Relaxed point defects in GaS (R3m)

Each is one defect in a periodic cell, named by the atoms that it adds and removes. Nearby atoms may have rearranged, and its site needn't be the most stable one. Unless it was free, the lattice is the bulk crystal's, which may come from another functional.

One Ga vacancy (Ga23S24, charge -1), loosely relaxed in r2SCAN+rVV10:
47
Lattice="10.7408 0 0 1.7901 7.2348 7.7604 5.3704 -5.1677 7.7604" pbc="T T T"
Ga 3.62 -0.023 1.184
Ga 7.113 -0.014 1.198
S 1.622 0.933 1.829
S 9.098 0.943 1.853
S 5.358 1.051 2.328
S 5.367 -1.034 5.411
S 8.962 -1.047 5.409
S 12.525 -1.047 5.427
S 3.566 2.061 5.412
S 10.757 2.059 5.407
S 7.175 2.059 5.468
S 1.803 5.372 5.871
Ga 10.736 -2.079 6.512
Ga 7.163 -2.034 6.523
Ga 14.325 -2.029 6.544
Ga 5.354 1.018 6.505
Ga 8.979 1.014 6.506
Ga 12.531 1.025 6.508
Ga 3.621 4.118 6.516
Ga 10.714 4.12 6.511
Ga 7.174 4.158 6.51
Ga 7.153 -2.028 8.939
Ga 3.619 4.128 8.925
Ga 10.705 4.127 8.924
Ga 10.727 -2.08 8.968
Ga 14.324 -2.03 8.957
Ga 5.356 1.026 8.958
Ga 8.962 1.023 8.958
Ga 12.529 1.035 8.964
Ga 7.168 4.154 8.965
S 12.534 5.389 9.556
S 12.514 -1.035 10.043
S 7.163 2.063 10.007
S 10.743 2.076 10.044
S 14.312 2.08 10.042
S 5.372 -1.019 10.069
S 8.946 -1.038 10.057
S 5.376 5.155 10.067
S 8.95 5.16 10.07
S 12.536 3.122 13.149
S 10.76 -0.005 13.164
S 14.321 0.006 13.166
S 8.791 2.997 13.62
S 16.283 2.998 13.659
Ga 10.785 2.051 14.282
Ga 14.277 2.053 14.299
Ga 7.177 2.076 15.484

One Ga vacancy (Ga23S24, charge -3), loosely relaxed in r2SCAN+rVV10:
47
Lattice="10.7408 0 0 1.7901 7.2348 7.7604 5.3704 -5.1677 7.7604" pbc="T T T"
Ga 3.589 0.015 1.244
Ga 7.219 0.029 1.226
Ga 10.705 0.014 1.227
S 1.793 1.042 2.284
S 8.966 1.048 2.273
S 5.384 1.052 2.281
S 5.372 -1.049 5.477
S 8.942 -1.033 5.492
S 12.504 -1.022 5.45
S 3.586 2.042 5.52
S 7.154 2.079 5.501
S 10.73 2.082 5.493
S 1.81 5.136 5.507
Ga 7.088 -2.006 6.539
Ga 10.808 -1.99 6.536
Ga 5.375 0.912 6.541
Ga 12.517 0.927 6.53
Ga 8.944 1.027 6.533
Ga 10.731 4.134 6.543
Ga 3.577 4.094 6.58
Ga 7.175 4.127 6.563
Ga 14.302 -2.035 8.28
Ga 7.122 -2.028 8.978
Ga 10.776 -2.013 8.979
Ga 5.382 0.955 8.984
Ga 8.945 1.028 8.975
Ga 12.517 0.965 8.974
Ga 3.585 4.105 9.003
Ga 7.166 4.136 8.992
Ga 10.737 4.145 8.975
S 14.321 2.037 10.04
S 7.163 2.073 10.05
S 10.73 2.083 10.036
S 5.37 -1.051 10.057
S 8.944 -1.024 10.058
S 12.504 -1.021 10.08
S 12.536 5.148 10.057
S 5.372 5.166 10.064
S 8.95 5.168 10.058
S 10.738 -0.001 13.292
S 14.311 0.006 13.26
S 8.956 3.099 13.289
S 12.54 3.111 13.29
S 16.132 3.096 13.268
Ga 7.094 2.09 14.308
Ga 10.748 2.091 14.342
Ga 14.41 2.12 14.31

One Ga vacancy (Ga23S24, charge -2, atomic moments summing to 0.7 μB), relaxed in r2SCAN+rVV10:
47
Lattice="10.7408 0 0 1.7901 7.2348 7.7604 5.3704 -5.1677 7.7604" pbc="T T T"
Ga 7.162 0.001 1.235
Ga 10.754 -0.014 1.237
Ga 3.586 0.019 1.253
S 8.964 1.153 2.033
S 1.798 1.027 2.335
S 5.369 1.036 2.333
S 8.949 -1.009 5.428
S 3.579 2.056 5.469
S 7.171 2.074 5.463
S 10.726 2.073 5.474
S 5.282 -1.093 5.75
S 12.608 -1.085 5.752
Ga 8.943 1.025 6.545
Ga 7.177 -2.044 6.557
Ga 10.716 -2.038 6.562
Ga 5.383 1.026 6.559
Ga 12.517 1.03 6.566
Ga 3.566 4.101 6.562
Ga 7.185 4.123 6.558
Ga 10.733 4.131 6.553
Ga 14.317 -2.066 7.861
Ga 7.185 -2.063 8.992
Ga 10.708 -2.052 8.995
Ga 5.382 1.022 8.984
Ga 8.936 1.016 9.007
Ga 12.517 1.03 8.991
Ga 3.577 4.11 9.008
Ga 7.176 4.129 9.007
Ga 10.738 4.143 9.009
S 5.284 -1.105 9.801
S 12.598 -1.09 9.819
S 8.942 -1.016 10.126
S 7.161 2.071 10.087
S 10.719 2.076 10.071
S 14.325 2.056 10.078
S 5.375 5.163 10.06
S 8.949 5.17 10.096
S 12.535 5.152 10.094
S 7.158 -0.022 13.235
S 14.328 -0.005 13.223
S 8.962 3.096 13.249
S 12.535 3.105 13.249
S 10.746 -0.006 13.286
S 16.125 3.235 13.553
Ga 7.164 2.051 14.333
Ga 10.75 2.093 14.331
Ga 14.333 2.061 14.33

One S vacancy (Ga24S23, charge +2), loosely relaxed in r2SCAN+rVV10:
47
Lattice="10.7408 0 0 1.7901 7.2348 7.7604 5.3704 -5.1677 7.7604" pbc="T T T"
Ga 7.175 0.023 1.213
Ga 10.722 0.028 1.221
Ga 3.586 -0.016 1.369
S 8.943 1.045 2.306
S 1.786 1.055 2.274
S 5.381 1.067 2.268
S 5.376 -1.05 5.419
S 8.947 -1.028 5.382
S 12.548 -1.047 5.387
S 10.748 2.064 5.395
S 3.603 2.104 5.465
S 7.133 2.108 5.467
Ga 14.318 -2.09 6.496
Ga 7.182 -2.029 6.515
Ga 10.739 -2.038 6.473
Ga 5.368 1.005 6.503
Ga 8.97 1.031 6.474
Ga 12.516 1.015 6.475
Ga 10.736 4.085 6.506
Ga 3.542 4.094 6.629
Ga 7.191 4.098 6.627
Ga 10.745 -2.03 8.927
Ga 8.961 1.026 8.934
Ga 12.51 1.015 8.928
Ga 14.32 -2.074 8.955
Ga 7.178 -2.031 8.972
Ga 5.362 0.991 8.951
Ga 10.739 4.108 8.963
Ga 3.615 4.143 9.13
Ga 7.128 4.139 9.128
S 5.367 -1.045 10.048
S 8.97 -1.015 10.037
S 12.529 -1.027 10.025
S 7.155 2.041 10.018
S 10.738 2.049 10.028
S 14.313 2.041 10.01
S 8.956 5.17 10.026
S 12.523 5.173 10.018
S 5.372 5.177 10.167
S 14.268 -0.014 13.25
S 8.977 3.069 13.245
S 12.515 3.059 13.217
S 16.114 3.069 13.183
S 7.214 -0.005 13.256
Ga 7.15 2.075 14.297
Ga 14.328 2.069 14.289
Ga 10.747 2.174 14.407

One S vacancy (Ga24S23, charge -2), loosely relaxed in r2SCAN+rVV10:
47
Lattice="10.7408 0 0 1.7901 7.2348 7.7604 5.3704 -5.1677 7.7604" pbc="T T T"
Ga 3.562 0.04 1.192
Ga 7.144 0.008 1.178
Ga 10.755 -0.009 1.239
S 5.395 1.043 2.327
S 8.943 1.031 2.286
S 1.761 1.06 2.354
S 3.558 1.947 5.444
S 5.427 -1.112 5.485
S 8.972 -1.029 5.49
S 12.56 -1.047 5.508
S 10.744 2.056 5.476
S 7.121 2.161 5.501
S 1.948 5.11 5.507
Ga 7.234 -2.167 6.547
Ga 5.406 1.01 6.488
Ga 8.884 1.094 6.505
Ga 3.918 4.006 6.514
Ga 10.744 4.166 6.486
Ga 6.409 4.55 6.476
Ga 10.763 -2.068 6.566
Ga 14.358 -2.1 6.552
Ga 12.533 1.026 6.56
Ga 6.998 4.23 8.843
Ga 5.35 1.053 8.932
Ga 8.922 1.059 8.939
Ga 10.711 4.158 8.931
Ga 7.167 -2.09 8.988
Ga 10.739 -2.078 9
Ga 14.325 -2.067 8.992
Ga 12.536 1.056 8.99
Ga 3.519 4.135 8.953
S 5.38 -1.017 10.036
S 7.133 2.129 9.969
S 10.718 2.078 10.032
S 8.88 5.157 9.968
S 8.951 -1.007 10.053
S 12.526 -1.018 10.063
S 14.322 2.047 10.084
S 5.278 5.213 10.117
S 12.457 5.172 10.09
S 12.634 3.176 13.22
S 14.247 -0.02 13.253
S 9.109 2.982 13.281
S 16.22 3.063 13.255
Ga 11.026 1.819 14.27
Ga 7.285 1.999 14.316
Ga 14.367 2.032 14.256

One S vacancy (Ga24S23, charge -4), loosely relaxed in r2SCAN+rVV10:
47
Lattice="10.7408 0 0 1.7901 7.2348 7.7604 5.3704 -5.1677 7.7604" pbc="T T T"
Ga 7.114 -0.01 1.191
Ga 3.521 0.13 1.189
Ga 10.75 -0.018 1.258
S 8.928 1.034 2.271
S 5.42 1.036 2.399
S 1.693 1.072 2.438
S 5.42 -1.084 5.526
S 9.016 -1.108 5.543
S 3.603 2.026 5.506
S 7.224 1.965 5.483
S 12.569 -1.048 5.568
S 10.796 2.052 5.557
Ga 6.429 4.543 5.879
Ga 5.425 1.05 6.517
Ga 10.851 4.196 6.533
Ga 7.222 -2.172 6.584
Ga 10.788 -2.178 6.588
Ga 14.374 -2.085 6.578
Ga 8.954 1.011 6.553
Ga 12.613 1.055 6.6
Ga 3.979 4.254 6.578
Ga 6.839 4.317 8.481
Ga 7.174 -2.121 9.021
Ga 10.75 -2.13 9.019
Ga 14.339 -2.054 9.006
Ga 5.357 1.068 8.955
Ga 8.942 1.052 8.968
Ga 12.576 1.073 9.028
Ga 3.403 4.103 8.972
Ga 10.718 4.195 8.968
S 7.148 2.194 9.866
S 8.802 5.122 9.88
S 5.244 5.225 10.035
S 5.394 -1.008 10.051
S 8.967 -1.031 10.072
S 12.538 -1.033 10.064
S 10.74 2.089 10.051
S 14.348 2.005 10.172
S 12.401 5.23 10.198
S 7.339 -0.031 13.236
S 14.513 0.017 13.182
S 9.002 3.055 13.259
S 12.563 3.074 13.27
S 16.173 3.093 13.305
Ga 10.77 1.654 14.289
Ga 7.247 2.004 14.315
Ga 14.331 1.989 14.272

One S vacancy (Ga24S23, charge -3, atomic moments summing to 0.5 μB), loosely relaxed in r2SCAN+rVV10:
47
Lattice="10.7408 0 0 1.7901 7.2348 7.7604 5.3704 -5.1677 7.7604" pbc="T T T"
Ga 7.135 -0.002 1.181
Ga 10.758 -0.014 1.241
Ga 3.552 0.106 1.191
S 8.943 1.034 2.269
S 5.426 1.042 2.369
S 1.726 1.071 2.383
S 5.42 -1.093 5.505
S 9.003 -1.07 5.504
S 12.567 -1.055 5.523
S 3.575 1.978 5.489
S 7.166 2.059 5.498
S 10.764 2.051 5.518
S 1.956 5.122 5.494
Ga 6.318 4.585 6.267
Ga 5.424 1.028 6.509
Ga 8.906 1.054 6.519
Ga 10.788 4.182 6.502
Ga 7.235 -2.158 6.553
Ga 10.778 -2.114 6.57
Ga 14.368 -2.087 6.562
Ga 12.561 1.027 6.571
Ga 3.887 4.092 6.558
Ga 6.937 4.254 8.692
Ga 5.359 1.049 8.95
Ga 10.723 4.161 8.944
Ga 7.179 -2.101 8.992
Ga 10.752 -2.106 9.004
Ga 14.336 -2.058 9
Ga 8.939 1.051 8.95
Ga 12.561 1.06 9.003
Ga 3.457 4.11 8.965
S 7.146 2.153 9.925
S 8.845 5.133 9.919
S 5.393 -1.022 10.046
S 10.736 2.074 10.045
S 8.966 -1.025 10.053
S 12.535 -1.027 10.059
S 14.341 2.016 10.127
S 5.254 5.23 10.065
S 12.432 5.206 10.136
S 14.406 0.001 13.211
S 9.054 3.034 13.264
S 12.602 3.127 13.252
S 16.196 3.086 13.283
Ga 10.903 1.794 14.287
Ga 7.271 2.002 14.307
Ga 14.361 2 14.258

One interstitial Ga atom (Ga25S24, charge +3), loosely relaxed in r2SCAN+rVV10:
49
Lattice="10.7408 0 0 1.7901 7.2348 7.7604 5.3704 -5.1677 7.7604" pbc="T T T"
Ga 10.731 0.01 1.243
Ga 3.592 -0.004 1.278
Ga 7.167 0.021 1.3
S 1.786 1.024 2.347
S 8.963 1.077 2.326
S 5.372 1.033 2.381
S 5.399 -1.048 5.391
S 12.511 -1.046 5.403
S 3.586 2.103 5.404
S 7.195 2.103 5.401
S 10.713 2.094 5.388
S 8.945 -1.029 5.518
S 8.955 5.174 5.721
Ga 14.332 -2.082 6.379
Ga 5.386 1.035 6.381
Ga 12.519 1.043 6.377
Ga 7.134 -2.065 6.533
Ga 10.755 -2.048 6.529
Ga 8.954 1.061 6.537
Ga 3.582 4.128 6.523
Ga 7.019 4.044 6.634
Ga 10.896 4.031 6.623
Ga 14.331 -2.176 8.801
Ga 5.474 1.091 8.799
Ga 12.427 1.1 8.791
Ga 10.647 -2.152 8.997
Ga 7.257 -2.146 8.996
Ga 8.956 1.046 8.979
Ga 3.577 4.296 8.997
Ga 7.153 4.119 9.062
Ga 10.768 4.114 9.054
S 12.616 -0.977 9.945
S 14.317 1.983 9.943
S 5.282 -0.971 9.973
S 8.954 -1.027 10.083
S 7.148 2.03 10.081
S 10.762 2.031 10.088
S 5.372 5.168 10.131
S 8.963 5.162 10.056
S 12.528 5.19 10.121
Ga 14.311 0.015 11.24
S 7.169 -0.001 13.231
S 16.111 3.049 13.166
S 10.747 0.014 13.252
S 8.959 3.094 13.268
S 12.526 3.103 13.25
Ga 7.157 2.067 14.32
Ga 10.741 2.075 14.361
Ga 14.329 2.248 14.393

One interstitial Ga atom (Ga25S24, charge -1), relaxed in r2SCAN+rVV10:
49
Lattice="10.7408 0 0 1.7901 7.2348 7.7604 5.3704 -5.1677 7.7604" pbc="T T T"
Ga 3.577 0.047 1.209
Ga 10.736 0.018 1.175
Ga 7.082 0.111 1.215
S 1.773 1.1 2.233
S 8.947 1.133 2.172
S 5.326 1.173 2.279
Ga 8.844 3.363 3.977
S 12.547 -1.188 5.222
S 5.414 -1 5.419
S 8.968 -0.975 5.435
S 10.765 2.039 5.445
S 3.608 2.064 5.425
S 1.827 5.104 5.503
S 7.147 2.101 5.619
S 8.99 5.211 5.718
Ga 14.335 -2.107 6.336
Ga 12.566 0.82 6.423
Ga 7.195 -2.067 6.468
Ga 10.767 -2.041 6.476
Ga 3.65 4.122 6.55
Ga 5.295 1.027 6.567
Ga 9.006 1.054 6.59
Ga 7.165 4.235 6.66
Ga 11.465 3.669 7.005
Ga 12.462 1.738 8.64
Ga 14.269 -1.985 8.734
Ga 7.229 -2.032 8.886
Ga 10.779 -1.953 8.916
Ga 5.297 1.132 8.976
Ga 8.968 1.115 9.016
Ga 3.531 4.209 8.978
Ga 7.083 4.231 9.073
Ga 10.561 4.269 9.113
S 5.373 -1.024 9.881
S 12.584 -0.888 9.861
S 8.963 -0.983 10.013
S 7.12 2.107 10.049
S 10.689 2.134 10.142
S 14.28 2.144 10.066
S 5.322 5.271 10.124
S 12.503 5.259 10.086
S 8.805 5.349 10.177
S 10.81 0.002 13.193
S 16.118 3.026 13.162
S 8.944 3.083 13.202
S 12.487 3.12 13.202
Ga 7.152 2.011 14.271
Ga 10.734 2.05 14.283
Ga 14.278 2.145 14.311

One interstitial Ga atom (Ga25S24, charge -3), loosely relaxed in r2SCAN+rVV10:
49
Lattice="10.7408 0 0 1.7901 7.2348 7.7604 5.3704 -5.1677 7.7604" pbc="T T T"
Ga 7.218 -0.003 1.254
Ga 10.838 0.05 1.256
Ga 3.683 0.118 1.252
S 5.48 0.988 2.285
S 9.021 1.075 2.285
S 1.883 1.18 2.258
Ga 5.229 3.108 3.725
S 8.999 -1.323 5.057
S 12.607 -1.106 5.439
S 7.113 2.054 5.414
S 5.425 -1.036 5.514
S 10.715 1.982 5.457
S 3.512 1.955 5.624
S 1.82 5.067 5.571
S 9.016 5.053 5.585
S 5.382 5.125 5.654
Ga 10.7 -2.27 6.382
Ga 7.311 -2.056 6.44
Ga 14.36 -2.107 6.524
Ga 8.925 0.682 6.527
Ga 5.393 1.032 6.603
Ga 10.737 3.916 6.685
Ga 3.569 4.025 6.665
Ga 7.254 3.981 6.673
Ga 12.207 0.831 6.765
Ga 10.661 -0.821 8.286
Ga 8.945 1.747 8.776
Ga 14.356 -2.03 8.937
Ga 7.315 -1.915 8.869
Ga 5.453 1.117 9.047
Ga 12.622 1.274 9.108
Ga 10.771 4.048 9.092
Ga 3.63 4.144 9.085
Ga 7.147 4.153 9.083
S 12.552 -0.99 9.91
S 8.955 -0.689 9.883
S 5.44 -1.02 9.976
S 8.985 5.174 10.082
S 12.6 5.231 10.097
S 5.365 5.292 10.093
S 14.46 2.129 10.236
S 10.874 2.119 10.339
S 7.075 2.18 10.264
S 12.643 2.858 13.159
S 8.984 3.01 13.266
S 16.186 3.023 13.274
Ga 7.225 1.979 14.354
Ga 14.403 1.97 14.356
Ga 10.806 2.069 14.361

One interstitial S atom (Ga24S25, charge +2), relaxed in r2SCAN+rVV10:
49
Lattice="10.7408 0 0 1.7901 7.2348 7.7604 5.3704 -5.1677 7.7604" pbc="T T T"
Ga 7.189 -0.062 1.238
Ga 3.562 -0.004 1.224
Ga 10.738 -0.009 1.238
S 1.781 1.041 2.301
S 5.385 1.016 2.254
S 8.951 0.965 2.352
S 3.609 2.317 4.891
S 12.54 -1.196 5.315
S 5.338 -1.175 5.398
S 8.956 -1.081 5.411
S 10.79 2.056 5.528
S 7.181 2.061 5.552
Ga 5.219 1.015 5.77
Ga 12.747 0.986 5.825
Ga 7.186 -2.1 6.527
Ga 10.734 -2.066 6.544
Ga 8.99 0.926 6.516
Ga 3.594 4.098 6.517
Ga 14.278 -2.133 6.582
Ga 7.159 4.198 6.554
Ga 10.778 4.173 6.565
S 14.187 0.798 7.757
Ga 8.969 0.96 8.902
Ga 14.269 -2.157 9.019
Ga 7.167 -2.078 8.962
Ga 10.733 -2.059 8.983
Ga 3.584 4.098 9.018
Ga 7.155 4.195 8.962
Ga 10.759 4.167 8.98
Ga 5.154 1.021 9.625
Ga 12.731 1 9.636
S 7.136 2.044 9.899
S 8.938 -1.022 10.028
S 10.757 2.041 9.966
S 16.08 -1.154 10.127
S 8.952 5.112 10.093
S 5.373 5.173 10.057
S 12.543 5.163 10.06
S 12.513 -1.169 10.219
S 14.321 2.31 10.624
S 7.184 0.007 13.24
S 10.746 0.014 13.231
S 14.344 -0.034 13.218
S 8.954 3.086 13.213
S 16.144 3.047 13.257
S 12.537 3.081 13.302
Ga 14.349 2.029 14.329
Ga 7.192 2.063 14.334
Ga 10.719 2.07 14.325

One interstitial S atom (Ga24S25, charge +4), loosely relaxed in r2SCAN+rVV10:
49
Lattice="10.7408 0 0 1.7901 7.2348 7.7604 5.3704 -5.1677 7.7604" pbc="T T T"
Ga 7.102 -0.052 1.221
Ga 3.565 0.018 1.224
Ga 10.801 -0.003 1.206
S 8.943 1.049 2.174
S 1.789 1.045 2.323
S 5.365 1.031 2.304
S 5.525 -1.129 5.113
S 12.378 -1.135 5.092
S 3.588 2.264 5.116
S 8.959 -1.083 5.454
S 7.217 2.071 5.559
S 10.757 2.059 5.586
Ga 3.576 -1.979 5.795
Ga 5.299 0.994 5.762
Ga 12.666 0.952 5.863
Ga 7.186 -2.126 6.531
Ga 10.731 -2.112 6.54
Ga 8.974 0.914 6.577
Ga 3.581 4.183 6.558
Ga 7.161 4.209 6.564
Ga 10.773 4.21 6.558
S 14.281 0.003 7.781
Ga 7.168 -2.094 8.985
Ga 10.738 -2.086 8.997
Ga 8.961 0.944 8.954
Ga 3.56 4.173 9.011
Ga 7.172 4.21 8.974
Ga 10.752 4.213 8.962
Ga 14.292 -1.913 9.58
Ga 5.24 0.979 9.631
Ga 12.64 0.971 9.666
S 7.161 2.067 9.945
S 8.949 -1.064 10.048
S 10.735 2.083 9.961
S 8.968 5.15 10.101
S 5.367 5.182 10.054
S 12.518 5.194 10.073
S 12.371 -1.12 10.44
S 16.233 -1.121 10.39
S 14.317 2.256 10.439
S 7.184 0.022 13.214
S 10.735 0.013 13.242
S 14.337 -0.015 13.201
S 8.968 3.096 13.172
S 12.519 3.085 13.226
S 16.118 3.058 13.341
Ga 14.245 2.023 14.329
Ga 7.26 2.061 14.318
Ga 10.723 2.079 14.308

One interstitial S atom (Ga24S25, charge -2), loosely relaxed in r2SCAN+rVV10:
49
Lattice="10.7408 0 0 1.7901 7.2348 7.7604 5.3704 -5.1677 7.7604" pbc="T T T"
Ga 3.625 0.025 1.236
Ga 7.21 0.107 1.23
Ga 10.756 -0.108 1.283
S 1.82 1.06 2.23
S 5.393 1.14 2.236
S 9.011 0.903 2.443
S 12.151 -0.778 5.092
S 5.482 -0.985 5.263
S 8.864 -0.99 5.421
S 3.502 2.041 5.529
S 7.064 2.096 5.504
S 10.609 2.187 5.49
Ga 4.107 -2.416 6.326
Ga 10.757 -1.854 6.528
Ga 5.281 0.966 6.535
Ga 8.876 1.044 6.526
Ga 12.372 0.955 6.522
Ga 7.094 4.172 6.535
Ga 10.679 4.203 6.549
Ga 7.158 -1.998 6.568
Ga 3.544 4.107 6.572
S 13.429 -1.627 7.768
Ga 15.13 -2.577 8.806
Ga 7.193 -1.982 8.99
Ga 10.752 -1.858 9.016
Ga 5.282 0.932 8.967
Ga 8.883 1.044 8.974
Ga 12.37 0.955 9.007
Ga 3.558 4.086 8.996
Ga 7.107 4.16 8.961
Ga 10.683 4.182 8.968
S 14.253 2.014 9.996
S 7.068 2.083 9.99
S 10.602 2.17 10.046
S 8.885 5.23 10.009
S 8.886 -0.961 10.134
S 12.52 5.057 10.1
S 5.338 5.18 10.066
S 5.424 -1.029 10.174
S 12.226 -0.82 10.379
S 16.152 2.877 13.041
S 7.161 -0.05 13.233
S 10.67 0.043 13.27
S 14.249 0.075 13.264
S 8.934 3.114 13.327
S 12.53 3.203 13.313
Ga 10.759 2.103 14.342
Ga 14.328 2.161 14.32
Ga 7.152 2.008 14.366

One interstitial S atom (Ga24S25, charge -4), relaxed in r2SCAN+rVV10:
49
Lattice="10.7408 0 0 1.7901 7.2348 7.7604 5.3704 -5.1677 7.7604" pbc="T T T"
Ga 10.63 -0.118 1.083
Ga 7.26 0.085 1.148
Ga 3.565 -0.056 1.191
S 1.738 0.948 2.167
S 5.371 0.999 2.214
S 8.973 0.695 2.545
S 5.594 -0.913 5.114
S 12.534 -1.129 5.386
S 10.709 2.004 5.435
S 7.223 2.05 5.4
S 1.842 4.967 5.35
S 9.024 -1.142 5.47
S 3.585 1.989 5.494
S 5.366 5.089 5.524
S 8.905 5.084 5.568
Ga 7.011 -2.126 6.462
Ga 5.426 0.907 6.467
Ga 8.937 0.919 6.483
Ga 12.498 0.908 6.498
Ga 3.551 4.055 6.538
Ga 10.777 4.077 6.483
Ga 10.825 -2.076 6.604
Ga 7.149 4.018 6.563
Ga 14.39 -1.131 6.967
S 4.797 -3.087 7.386
Ga 7.003 -2.095 8.896
Ga 5.298 0.815 8.892
Ga 8.892 0.938 8.927
Ga 12.462 0.868 8.933
Ga 10.74 4.084 8.917
Ga 10.764 -2.021 9.045
Ga 7.103 4.005 8.964
Ga 3.522 4.06 8.956
Ga 13.903 -2.322 9.156
S 14.273 1.954 9.902
S 8.904 5.119 9.888
S 8.857 -1.088 10.044
S 7.129 1.958 10.014
S 10.659 2.036 9.965
S 5.333 5.095 10.02
S 15.996 -1.126 10.116
S 12.514 5.019 10.085
S 12.245 -0.87 10.402
S 16.062 2.556 12.683
S 9.025 2.993 13.165
S 12.575 3.064 13.315
Ga 7.036 2.018 14.088
Ga 14.517 2.11 14.221
Ga 10.759 2.015 14.297

One interstitial S atom (Ga24S25, charge -1, atomic moments summing to 0.5 μB), loosely relaxed in r2SCAN+rVV10:
49
Lattice="10.7408 0 0 1.7901 7.2348 7.7604 5.3704 -5.1677 7.7604" pbc="T T T"
Ga 3.609 0.03 1.227
Ga 7.213 0.078 1.238
Ga 10.732 0.023 1.258
S 5.391 1.095 2.24
S 1.831 1.045 2.284
S 8.956 0.849 2.564
S 12.279 -0.897 5.093
S 5.457 -0.963 5.225
S 8.878 -1.024 5.52
S 3.51 2.049 5.537
S 7.093 2.081 5.502
S 10.668 2.107 5.475
Ga 3.483 -2.032 5.674
Ga 5.303 0.974 6.544
Ga 7.099 4.159 6.533
Ga 10.696 4.155 6.543
Ga 7.066 -2.028 6.571
Ga 10.749 -1.968 6.586
Ga 12.431 0.968 6.573
Ga 8.895 1.054 6.562
Ga 3.549 4.141 6.564
S 13.659 -1.683 7.766
Ga 7.123 -2.031 9.005
Ga 5.311 0.949 8.989
Ga 8.919 1.056 8.993
Ga 3.542 4.101 8.978
Ga 7.127 4.146 8.956
Ga 10.705 4.153 8.959
Ga 15.087 -2.527 9.136
Ga 10.816 -1.912 9.056
Ga 12.414 0.926 9.06
S 8.908 -1.001 10.05
S 14.268 2.035 10.001
S 7.099 2.085 10.006
S 12.516 5.124 10.036
S 5.34 5.175 10.037
S 8.908 5.201 10.001
S 10.657 2.146 10.065
S 5.488 -0.95 10.31
S 12.317 -0.889 10.378
S 16.098 2.957 12.994
S 10.682 0.033 13.242
S 7.143 0.014 13.264
S 14.27 0.044 13.264
S 8.917 3.122 13.302
S 12.515 3.157 13.299
Ga 7.097 2.106 14.334
Ga 10.726 2.079 14.333
Ga 14.336 2.139 14.316

Ga in place of one S atom (Ga25S23, charge +1), relaxed in r2SCAN+rVV10:
48
Lattice="10.7408 0 0 1.7901 7.2348 7.7604 5.3704 -5.1677 7.7604" pbc="T T T"
Ga 10.688 -0.004 1.246
Ga 7.138 0.006 1.283
Ga 3.541 -0.097 1.387
S 1.747 1.027 2.313
S 5.33 1.046 2.316
S 8.919 1.039 2.347
S 12.507 -1.055 5.433
S 8.897 -0.993 5.441
S 10.678 2.101 5.406
S 3.602 2.153 5.446
S 5.364 -1.061 5.456
S 7.057 2.174 5.512
S 8.79 5.134 5.649
Ga 12.515 1.077 6.373
Ga 7.161 -2.085 6.546
Ga 14.306 -2.106 6.491
Ga 10.679 -2.007 6.523
Ga 5.316 1.016 6.527
Ga 8.88 1.093 6.506
Ga 10.767 4.121 6.538
Ga 3.801 4.211 6.614
Ga 6.78 4.207 6.687
Ga 12.507 1.053 8.773
Ga 10.65 -2.089 8.947
Ga 14.352 -2.135 8.926
Ga 8.861 1.017 8.939
Ga 7.145 -2.077 8.989
Ga 5.318 0.994 8.972
Ga 10.703 4.183 8.964
Ga 3.568 4.135 9.069
Ga 7.059 4.13 9.11
S 12.51 -1.029 9.885
S 10.717 2.056 9.926
S 14.216 2.003 10.044
S 5.336 -1.064 10.051
S 8.925 -1.017 10.063
S 7.102 2.023 10.08
S 8.914 5.152 10.077
S 12.481 5.165 10.081
S 5.308 5.128 10.272
Ga 12.078 0.722 11.906
S 16.071 3.039 13.213
S 7.268 -0.016 13.284
S 8.978 3.015 13.292
S 12.449 3.059 13.349
Ga 7.127 2.047 14.329
Ga 14.303 2.084 14.385
Ga 10.68 1.899 14.453

Ga in place of one S atom (Ga25S23, charge +3), relaxed in r2SCAN+rVV10:
48
Lattice="10.7408 0 0 1.7901 7.2348 7.7604 5.3704 -5.1677 7.7604" pbc="T T T"
Ga 7.168 0.029 1.244
Ga 10.714 0.006 1.264
Ga 3.569 -0.032 1.384
S 1.772 1.043 2.333
S 5.367 1.065 2.311
S 8.937 1.044 2.353
S 8.924 -1.029 5.399
S 12.537 -1.041 5.419
S 3.583 2.121 5.44
S 10.728 2.086 5.41
S 5.358 -1.033 5.493
S 7.118 2.134 5.467
Ga 14.294 -2.061 6.548
Ga 10.721 -2.043 6.455
Ga 5.348 1.044 6.541
Ga 8.948 1.034 6.456
Ga 12.503 1.032 6.453
Ga 10.733 4.098 6.546
Ga 7.173 -2.02 6.551
Ga 7.219 4.112 6.644
Ga 3.396 4.047 6.685
Ga 10.717 -2.099 8.894
Ga 8.907 1.052 8.892
Ga 12.555 1.07 8.889
Ga 7.124 -2.075 9.015
Ga 14.365 -2.098 9.012
Ga 5.35 1.03 8.977
Ga 10.736 4.185 9.014
Ga 3.587 4.153 9.142
Ga 7.104 4.165 9.114
S 8.998 -0.987 10.032
S 12.466 -0.992 10.01
S 10.725 2.01 10.018
S 7.155 2.061 10.039
S 5.366 -1.018 10.085
S 14.297 2.048 10.071
S 8.932 5.182 10.07
S 12.512 5.177 10.116
S 5.352 5.169 10.2
Ga 10.837 -0.038 11.837
S 7.179 0.014 13.236
S 12.514 3.06 13.219
S 16.112 3.105 13.242
S 14.284 0.008 13.266
S 8.963 3.084 13.272
Ga 7.141 2.077 14.343
Ga 14.328 2.092 14.33
Ga 10.745 2.238 14.446
